Relaxed point defects in Pd3Hg (I4/mmm)

Each is one defect in a periodic cell, named by the atoms that it adds and removes. Nearby atoms may have rearranged, and its site needn't be the most stable one. Unless it was free, the lattice is the bulk crystal's, which may come from another functional.

One Hg vacancy (Hg11Pd36), relaxed in r2SCAN:
47
Lattice="-6.0258 -6.0258 -3.9947 6.0258 -6.0258 -3.9947 4.0172 -4.0172 7.9894" pbc="T T T"
Pd -0.005 -10.1 -5.928
Pd -1.984 -10.062 -3.988
Pd 1.986 -10.065 -3.992
Hg -4.019 -8.029 -3.977
Hg 0.005 -8.033 -3.99
Hg 4.013 -8.03 -3.983
Pd -2.018 -6.017 -3.981
Pd 6.019 -6.026 -3.984
Pd 1.954 -12.055 -2.057
Pd 0.005 -10.099 -2.06
Pd 4.012 -10.047 -1.995
Pd -2.009 -8.034 -1.997
Pd 2.014 -8.03 -2
Pd 0.004 -6.013 -1.994
Pd -2.017 -4.021 -1.99
Pd 2.024 -4.015 -1.984
Pd 6.021 -7.978 -1.935
Pd -4.078 -6.027 -1.937
Pd 4.072 -6.023 -1.938
Pd 0.007 -12.052 -0.011
Pd 4.002 -12.069 0.001
Hg 2.012 -10.047 -0.011
Hg 6.021 -10.045 -0.005
Pd 0.003 -8.051 -0.018
Pd 4.04 -8.013 -0.002
Pd 8.01 -8.015 -0.007
Hg -2.016 -6.027 -0.002
Hg 2.016 -6.025 0.002
Pd -0.003 -4.001 0.018
Pd 6.031 -7.977 1.933
Pd 4.078 -6.025 1.937
Pd 2.018 -12.056 2.01
Pd 6.017 -12.063 1.997
Pd 0 -10.044 1.996
Pd 4.026 -10.031 1.998
Pd 8.025 -10.039 1.985
Pd -2.024 -8.036 1.984
Pd 2.017 -8.031 1.99
Pd -0.004 -6.038 1.994
Pd 2.009 -4.017 1.997
Pd 6.041 -10.025 3.994
Hg -0.013 -8.044 4.005
Hg 4.03 -8.025 3.985
Hg 8.034 -8.034 3.995
Pd 2.018 -6.034 3.981
Hg 4.019 -4.023 3.977
Pd 4.017 -6.025 5.993
